Relaxed surfaces of PdCuGe (P-62m)

Miller indices refer to the conventional cell with roughly a = 7.0 Å, c = 2.9 Å. A slab's termination, or an adsorbate's site, needn't be the most stable one. Unless it was free, the lattice is the bulk crystal's, which may come from another functional.

A (11-21) slab (15 Cu, 15 Ge and 15 Pd atoms), relaxed in r2SCAN with the first 13 atoms held:
45
Lattice="7.6235 0 0 -2.1458 7.3153 0 0 0 24.3761" pbc="T T F"
Cu 3.746 5.003 10.291
Ge 2.221 2.966 10.505
Ge 6.033 1.27 11.627
Ge -0.48 6.147 11.627
Pd 5.733 3.903 11.922
Pd 2.131 6.6 11.922
Pd 1.021 1.363 12.16
Cu 3.746 1.972 12.295
Cu 0.838 4.15 12.295
Cu 4.857 6.486 12.535
Ge 3.332 4.45 12.749
Ge 2.777 0.314 13.871
Ge -0.48 2.753 13.871
Ge 4.913 3.098 7.091
Ge 1.59 5.586 7.091
Pd 3.537 0.876 7.541
Pd -0.156 3.641 7.541
Pd 4.168 5.566 7.738
Cu 6.294 1.252 7.943
Ge 1.108 1.479 7.914
Cu -0.57 6.392 7.943
Cu 2.596 3.467 7.97
Ge 5.989 4.644 9.283
Ge 2.771 7.054 9.283
Pd 4.601 2.431 9.75
Pd 1.038 5.099 9.75
Pd 5.389 7.197 9.894
Cu 2.605 0.502 10.045
Cu -0.251 2.641 10.045
Pd 5.362 0.771 14.112
Pd -0.769 5.362 14.112
Pd 2.12 2.831 14.259
Cu 4.825 3.384 14.561
Cu 1.889 5.582 14.561
Cu 0.458 0.612 14.69
Ge 4.436 5.924 15.001
Pd 6.532 2.269 16.319
Pd 0.339 6.906 16.319
Ge 3.967 1.883 16.531
Ge 0.69 4.336 16.531
Pd 3.212 4.289 16.467
Cu 5.952 4.928 16.646
Cu 3.054 7.098 16.646
Cu 1.545 2.063 16.735
Ge 0.064 0.086 17.146

A (10-11) slab (24 Cu, 24 Ge and 24 Pd atoms), relaxed in r2SCAN with the first 30 atoms held:
72
Lattice="7.6235 0 0 1.1107 12.4975 0 0 0 24.7861" pbc="T T F"
Cu 5.064 5.429 10.548
Cu 1.807 11.678 10.548
Ge 6.033 3.144 10.642
Ge 2.777 9.393 10.642
Ge 2.221 1.158 11.08
Pd 7.789 5.103 11.08
Ge 6.588 7.406 11.08
Pd 4.533 11.351 11.08
Ge 2.777 5.42 11.518
Ge 7.144 11.669 11.518
Cu 4.716 1.275 11.611
Cu 1.459 7.523 11.611
Pd 7.444 1.371 12.048
Pd 4.187 7.62 12.048
Cu 1.807 3.307 12.393
Cu 6.174 9.556 12.393
Pd 4.533 3.827 12.738
Pd 1.276 10.076 12.738
Cu 6.174 6.008 13.175
Cu 2.918 12.256 13.175
Ge 7.144 3.723 13.269
Ge 3.887 9.972 13.269
Ge 3.332 1.736 13.706
Pd 1.276 5.681 13.706
Ge 7.699 7.985 13.706
Pd 5.643 11.93 13.706
Ge 3.887 5.999 14.144
Ge 8.254 12.247 14.144
Cu 5.826 1.854 14.238
Cu 2.57 8.102 14.238
Cu 4.062 8.514 7.655
Pd 2.363 2.628 7.803
Pd 6.7 8.893 7.788
Ge 1.641 8.855 7.917
Ge 4.89 2.597 8.001
Cu 3.997 4.857 8.239
Ge 5.578 6.701 8.161
Cu 8.343 11.097 8.22
Ge 1.082 0.575 8.326
Pd 6.64 4.45 8.519
Ge 1.576 4.849 8.522
Pd 3.374 10.831 8.543
Ge 5.925 11.129 8.454
Cu 3.645 0.673 9.011
Cu 7.98 6.904 8.964
Pd 6.316 0.822 9.384
Pd 2.96 6.974 9.465
Cu 0.695 2.733 9.796
Cu 5.1 9.034 9.877
Pd 3.417 3.224 10.286
Pd 7.817 9.464 10.261
Pd 0.952 1.941 14.51
Pd 5.308 8.162 14.515
Cu 2.864 3.891 14.916
Cu 7.282 10.14 14.989
Pd 5.746 4.442 15.32
Pd 2.383 10.701 15.404
Cu 2.949 0.296 15.796
Cu 7.278 6.553 15.814
Pd 2.369 6.322 16.241
Pd 5.725 0.004 16.267
Ge 0.672 4.403 16.325
Ge 5.02 10.628 16.254
Ge 1.19 8.58 16.448
Ge 4.504 2.16 16.642
Cu 6.92 2.403 16.556
Cu 3.648 8.652 16.562
Ge 0.639 0.379 16.779
Ge 4.965 6.624 16.893
Pd 2.064 2.495 16.99
Pd 6.398 8.714 16.983
Cu 3.877 4.442 17.149

A (30-32) slab (27 Cu, 27 Ge and 27 Pd atoms), relaxed in r2SCAN:
81
Lattice="7.0464 0 0 0 15.0053 0 0 0 23.9999" pbc="T T F"
Ge 3.487 4.175 7.215
Ge 3.453 14.149 7.239
Ge 0.076 1.679 7.272
Pd 2.603 1.621 7.425
Pd 2.251 11.907 7.415
Cu 1.051 3.96 7.505
Cu 1.059 14.424 7.513
Pd 2.144 6.368 7.58
Cu 1.493 9.186 7.647
Ge 6.917 7.39 7.849
Ge 6.95 12.359 7.926
Ge 3.681 10.021 8.121
Cu 4.958 2.586 8.402
Pd 5.693 5.216 8.356
Cu 4.595 7.769 8.436
Pd 6.165 9.995 8.452
Pd 5.666 14.898 8.493
Cu 4.64 12.372 8.597
Ge 3.567 0.85 9.612
Cu 1.038 1.017 9.59
Ge 6.993 3.325 9.596
Ge 3.508 5.815 9.556
Cu 1.39 10.908 9.645
Pd 2.566 3.336 9.732
Pd 2.361 13.547 9.702
Cu 0.925 5.732 9.774
Pd 2.337 8.106 9.874
Cu 4.573 9.396 10.59
Ge 7.045 14.044 10.611
Ge 0.029 9.094 10.655
Cu 4.93 4.207 10.793
Pd 5.709 6.891 10.767
Ge 3.547 11.612 10.785
Pd 6.15 11.625 10.885
Cu 4.622 13.998 10.939
Pd 5.802 1.452 11.001
Pd 2.136 0.275 11.928
Cu 1.026 2.779 11.871
Ge 3.549 2.53 11.963
Pd 2.592 5.079 12
Ge 7.031 5.079 12
Ge 3.549 7.627 12.037
Cu 1.437 12.581 12
Cu 1.026 7.379 12.129
Pd 2.136 9.882 12.072
Pd 5.802 8.705 12.999
Cu 4.622 11.165 13.061
Pd 6.15 13.537 13.115
Pd 5.709 3.266 13.233
Cu 4.93 5.95 13.207
Ge 3.547 13.55 13.215
Ge 0.029 1.063 13.345
Cu 4.573 0.761 13.41
Ge 7.045 11.118 13.389
Pd 2.337 2.051 14.126
Cu 0.925 4.425 14.226
Pd 2.566 6.821 14.268
Pd 2.361 11.615 14.297
Ge 3.508 4.342 14.444
Ge 6.993 6.832 14.404
Cu 1.038 9.14 14.409
Ge 3.567 9.307 14.388
Cu 1.39 14.255 14.355
Cu 4.64 12.791 15.403
Pd 6.165 0.162 15.548
Pd 5.666 10.265 15.507
Cu 4.595 2.389 15.564
Pd 5.693 4.941 15.644
Cu 4.958 7.572 15.598
Ge 3.681 0.137 15.879
Ge 6.95 12.803 16.074
Ge 6.917 2.767 16.151
Cu 1.493 0.971 16.352
Pd 2.144 3.789 16.42
Cu 1.051 6.197 16.494
Cu 1.059 10.738 16.487
Pd 2.603 8.536 16.575
Pd 2.251 13.256 16.585
Ge 0.076 8.478 16.727
Ge 3.487 5.983 16.784
Ge 3.453 11.013 16.761

A (0001) slab (12 Cu, 12 Ge and 12 Pd atoms), relaxed in r2SCAN with the first 18 atoms held:
36
Lattice="7.0464 0 0 -3.5232 6.1023 0 0 0 24.4645" pbc="T T F"
Cu 4.949 0 10.05
Cu 1.049 1.817 10.05
Ge 3.523 2.034 10.05
Ge 0 4.068 10.05
Cu -2.474 4.286 10.05
Ge 0 0 11.505
Pd 2.598 0 11.505
Pd -1.299 2.25 11.505
Pd 2.224 3.853 11.505
Cu 4.949 0 12.96
Cu 1.049 1.817 12.96
Ge 3.523 2.034 12.96
Ge 0 4.068 12.96
Cu -2.474 4.286 12.96
Ge 0 0 14.415
Pd 2.598 0 14.415
Pd -1.299 2.25 14.415
Pd 2.224 3.853 14.415
Ge 3.523 2.034 7.057
Ge 0 4.068 7.057
Cu 4.814 0 7.448
Cu 1.116 1.933 7.448
Cu -2.407 4.169 7.448
Ge 0 0 8.375
Pd 2.53 0 8.615
Pd -1.265 2.191 8.615
Pd 2.258 3.911 8.615
Cu 4.919 0 15.843
Cu 1.064 1.842 15.843
Cu -2.459 4.26 15.843
Ge 3.523 2.034 16.175
Ge 0 4.068 16.175
Pd 2.455 0 17.173
Pd -1.227 2.126 17.173
Pd 2.296 3.976 17.173
Ge 0 0 17.338
